Relaxed structures: Mn6ZnSnN2

A uniaxial stress strained Mn6ZnSnN2 along [100]. Positive strain is tensile. The atoms and the rest of the lattice relaxed, so that the only stress is the imposed one.

Mn6ZnSnN2 (P4/mmm), spin-polarized, relaxed in r2SCAN (VASP):
{"group": "P4/mmm", "cell": {"a": 4.023, "c": 8.078}, "sites": [["Mn", "1a", 0, 0, 0], ["Mn", "1b", 0, 0, 0.5], ["Mn", "4i", 0, 0.5, 0.2373], ["N", "2g", 0, 0, 0.2459], ["Sn", "1d", 0.5, 0.5, 0.5], ["Zn", "1c", 0.5, 0.5, 0]]}

Mn6ZnSnN2 (P4/mmm), +1% uniaxial strain along [100], spin-polarized, relaxed in r2SCAN (VASP):
{"group": "Pmmm", "cell": {"a": 4.012, "b": 4.064, "c": 8.058}, "sites": [["Mn", "1a", 0, 0, 0], ["Mn", "1c", 0, 0, 0.5], ["Mn", "2r", 0, 0.5, 0.237], ["Mn", "2s", 0.5, 0, 0.2375], ["N", "2q", 0, 0, 0.2461], ["Sn", "1h", 0.5, 0.5, 0.5], ["Zn", "1f", 0.5, 0.5, 0]]}

Mn6ZnSnN2 (P4/mmm), +1% uniaxial strain along [100], spin-polarized, relaxed in PBEsol (VASP):
{"group": "Pmmm", "cell": {"a": 3.768, "b": 3.813, "c": 7.525}, "sites": [["Mn", "1a", 0, 0, 0], ["Mn", "1c", 0, 0, 0.5], ["Mn", "2r", 0, 0.5, 0.2441], ["Mn", "2s", 0.5, 0, 0.2446], ["N", "2q", 0, 0, 0.246], ["Sn", "1h", 0.5, 0.5, 0.5], ["Zn", "1f", 0.5, 0.5, 0]]}

Mn6ZnSnN2 (P4/mmm), +2% uniaxial strain along [100], spin-polarized, relaxed in r2SCAN (VASP):
{"group": "Pmmm", "cell": {"a": 4.005, "b": 4.104, "c": 8.039}, "sites": [["Mn", "1a", 0, 0, 0], ["Mn", "1c", 0, 0, 0.5], ["Mn", "2r", 0, 0.5, 0.2367], ["Mn", "2s", 0.5, 0, 0.2377], ["N", "2q", 0, 0, 0.2463], ["Sn", "1h", 0.5, 0.5, 0.5], ["Zn", "1f", 0.5, 0.5, 0]]}

Mn6ZnSnN2 (P4/mmm), +2% uniaxial strain along [100], spin-polarized, relaxed in PBEsol (VASP):
{"group": "Pmmm", "cell": {"a": 3.76, "b": 3.851, "c": 7.508}, "sites": [["Mn", "1a", 0, 0, 0], ["Mn", "1c", 0, 0, 0.5], ["Mn", "2r", 0, 0.5, 0.2439], ["Mn", "2s", 0.5, 0, 0.2447], ["N", "2q", 0, 0, 0.2461], ["Sn", "1h", 0.5, 0.5, 0.5], ["Zn", "1f", 0.5, 0.5, 0]]}

Mn6ZnSnN2 (P4/mmm), +3% uniaxial strain along [100], spin-polarized, relaxed in r2SCAN (VASP):
{"group": "Pmmm", "cell": {"a": 3.997, "b": 4.145, "c": 8.021}, "sites": [["Mn", "1a", 0, 0, 0], ["Mn", "1c", 0, 0, 0.5], ["Mn", "2r", 0, 0.5, 0.2363], ["Mn", "2s", 0.5, 0, 0.238], ["N", "2q", 0, 0, 0.2465], ["Sn", "1h", 0.5, 0.5, 0.5], ["Zn", "1f", 0.5, 0.5, 0]]}

Mn6ZnSnN2 (P4/mmm), +3% uniaxial strain along [100], spin-polarized, relaxed in PBEsol (VASP):
{"group": "Pmmm", "cell": {"a": 3.753, "b": 3.888, "c": 7.492}, "sites": [["Mn", "1a", 0, 0, 0], ["Mn", "1c", 0, 0, 0.5], ["Mn", "2r", 0, 0.5, 0.2434], ["Mn", "2s", 0.5, 0, 0.2449], ["N", "2q", 0, 0, 0.2462], ["Sn", "1h", 0.5, 0.5, 0.5], ["Zn", "1f", 0.5, 0.5, 0]]}

Mn6ZnSnN2 (P4/mmm), +3% uniaxial strain along [100], other dimensions held, spin-polarized, relaxed in r2SCAN (VASP):
{"group": "Pmmm", "cell": {"a": 4.024, "b": 4.145, "c": 8.076}, "sites": [["Mn", "1a", 0, 0, 0], ["Mn", "1c", 0, 0, 0.5], ["Mn", "2r", 0, 0.5, 0.2363], ["Mn", "2s", 0.5, 0, 0.2372], ["N", "2q", 0, 0, 0.2463], ["Sn", "1h", 0.5, 0.5, 0.5], ["Zn", "1f", 0.5, 0.5, 0]]}

Mn6ZnSnN2 (P4/mmm), +3% uniaxial strain along [100], other dimensions held, spin-polarized, relaxed in PBEsol (VASP):
{"group": "Pmmm", "cell": {"a": 3.775, "b": 3.888, "c": 7.543}, "sites": [["Mn", "1a", 0, 0, 0], ["Mn", "1c", 0, 0, 0.5], ["Mn", "2r", 0, 0.5, 0.2436], ["Mn", "2s", 0.5, 0, 0.245], ["N", "2q", 0, 0, 0.246], ["Sn", "1h", 0.5, 0.5, 0.5], ["Zn", "1f", 0.5, 0.5, 0]]}
